Relaxed structures: RbK2SnSb3

Films of RbK2SnSb3 with (010) faces were cut to different thicknesses. Each has the bulk's composition, and bare surfaces. Indices refer to the conventional cell of the ordered crystal (Cm). The in-plane lattice was held at the bulk's, and all atoms relaxed.

The (010) surface of RbK2SnSb3 (Cm), 4.3 Å film, relaxed in PBEsol:
14
Lattice="7.0706 0 0 -1.942 17.5033 0 0 0 15.1609" pbc="T T F"
Sn 2.967 6.954 5.445
Rb 5.864 9.162 5.416
Sb 2.186 9.655 6.25
K 1.495 3.138 6.71
K 3.809 14.378 6.779
Sb 4.949 2.298 7.342
Sb 1.232 7.097 7.522
Sb 0.261 15.849 7.638
Sb 3.978 11.05 7.819
K 4.78 5.626 8.382
K 0.524 11.89 8.451
Sb 3.157 0.903 8.911
Rb 6.835 0.41 9.745
Sn 1.996 15.705 9.716

The (010) surface of RbK2SnSb3 (Cm), 6.5 Å film, relaxed in PBEsol:
21
Lattice="7.0706 0 0 -1.942 17.5033 0 0 0 17.3217" pbc="T T F"
Rb -0.726 8.896 6.003
Sb 2.677 10.4 6.234
Sb 4.84 2.457 6.385
K 1.396 3.691 6.408
K 3.372 13.941 6.377
Sn 3.116 7.664 7.062
Sb -0.271 14.758 7.203
Rb 7 0.22 8.661
Sb 3.503 1.686 8.661
K 4.969 5.093 8.661
Sb 0.895 6.835 8.661
Sb 4.088 10.248 8.661
K 0.467 11.665 8.661
Sn 1.691 16.186 8.661
Sb -0.271 14.758 10.118
Sn 3.116 7.664 10.26
Sb 4.84 2.457 10.937
K 1.396 3.691 10.913
K 3.372 13.941 10.945
Sb 2.677 10.4 11.087
Rb -0.726 8.896 11.319

The (010) surface of RbK2SnSb3 (Cm), 8.6 Å film, relaxed in PBEsol:
28
Lattice="7.0706 0 0 -1.942 17.5033 0 0 0 19.4826" pbc="T T F"
K 3.402 13.824 5.738
Rb -0.604 8.917 6.143
Sb 2.608 10.491 6.255
Sb -0.178 14.748 6.316
K 1.483 3.815 6.464
Sb 4.922 2.755 6.649
Sn 3.293 7.851 7.155
Rb 4.943 17.44 8.114
Sn 1.293 15.889 8.276
Sb 3.393 1.406 8.451
Sb 1.146 6.684 8.659
Sb 4.039 10.375 8.662
K 0.358 12.156 8.66
K 4.919 5.267 9.07
K 3.948 14.019 10.413
Sb 5.01 1.623 10.82
K 1.329 3.404 10.822
Sb 0.175 15.436 10.823
Sb 2.422 10.157 11.031
Sn 2.264 7.137 11.206
Rb 5.914 8.689 11.369
Sn 2.322 16.603 12.328
Sb 3.951 11.506 12.834
K 0.512 12.567 13.018
Sb 3.579 1.739 13.228
Sb 0.793 5.996 13.166
Rb 0.367 0.165 13.34
K 4.373 5.073 13.745

The (010) surface of RbK2SnSb3 (Cm), 10.8 Å film, relaxed in PBEsol:
35
Lattice="7.0706 0 0 -1.942 17.5033 0 0 0 21.6435" pbc="T T F"
Rb -0.568 8.92 6.032
Sb 2.63 10.636 6.197
K 1.384 3.515 6.308
K 3.464 14.071 6.348
Sb 4.852 2.3 6.39
Sn 3.304 7.983 7.13
Sb -0.211 14.979 7.305
K 4.833 5.156 8.424
Sb 1.116 6.637 8.422
Sb 3.426 1.619 8.627
Sb 3.991 10.535 8.636
K 0.346 11.964 8.645
Rb 7.004 0.2 8.656
Sn 1.734 16.131 8.849
Sb 4.976 2.494 10.822
K 1.418 3.814 10.822
Sn 2.691 7.117 10.822
Rb 6.041 8.381 10.822
Sb 2.21 9.952 10.822
K 3.654 13.683 10.822
Sb -0.149 14.932 10.822
Sn 1.734 16.131 12.795
Rb 7.004 0.2 12.988
Sb 3.426 1.619 13.017
Sb 3.991 10.535 13.008
K 0.346 11.964 12.998
K 4.833 5.156 13.219
Sb 1.116 6.637 13.221
Sb -0.211 14.979 14.339
Sn 3.304 7.983 14.513
Sb 4.852 2.3 15.254
K 1.384 3.515 15.335
K 3.464 14.071 15.295
Sb 2.63 10.636 15.446
Rb -0.568 8.92 15.611
